Relaxed structures from a DFT study of gaseous BCl(NMe2); name: chloro(dimethylamido)boron

They can include metastable forms and fragments. An ion may have rearranged or come apart. Learned potentials proposed many of the starting structures.

The neutral form of BCl(NMe2) (1 B, 2 C, 1 Cl, 6 H and 1 N atoms, doublet), relaxed in ωB97X-D3(BJ):
11
pbc="F F F"
B 1.292 0.525 -1.027
Cl 1.901 2.173 -0.998
C -0.476 0.8 0.742
N 0.27 0.029 -0.245
C -0.159 -1.359 -0.348
H -0.365 0.352 1.735
H -1.541 0.81 0.487
H -0.109 1.824 0.773
H -1.215 -1.412 -0.635
H 0.439 -1.873 -1.099
H -0.038 -1.869 0.614

The cation of BCl(NMe2) (1 B, 2 C, 1 Cl, 6 H and 1 N atoms, charge +1, singlet), relaxed in ωB97X-D3(BJ):
11
pbc="F F F"
B 1.152 0.789 -0.795
Cl 2.324 1.59 -1.603
C -0.633 0.803 0.885
N 0.206 0.142 -0.143
C -0.08 -1.291 -0.394
H -0.492 0.284 1.834
H -1.676 0.743 0.573
H -0.345 1.849 0.996
H -1.114 -1.385 -0.727
H 0.587 -1.683 -1.161
H 0.07 -1.842 0.535

The anion of BCl(NMe2) (1 B, 2 C, 1 Cl, 6 H and 1 N atoms, charge -1, singlet), relaxed in ωB97X-D3(BJ):
11
pbc="F F F"
B -1.817 0.181 0.171
Cl -2.445 0.627 -1.631
C 0.528 0.146 -1.011
N -0.387 0.026 0.104
C 0.307 -0.31 1.327
H 1.077 -0.795 -1.174
H -0.015 0.396 -1.92
H 1.28 0.928 -0.821
H -0.425 -0.387 2.131
H 1.052 0.459 1.59
H 0.843 -1.269 1.234
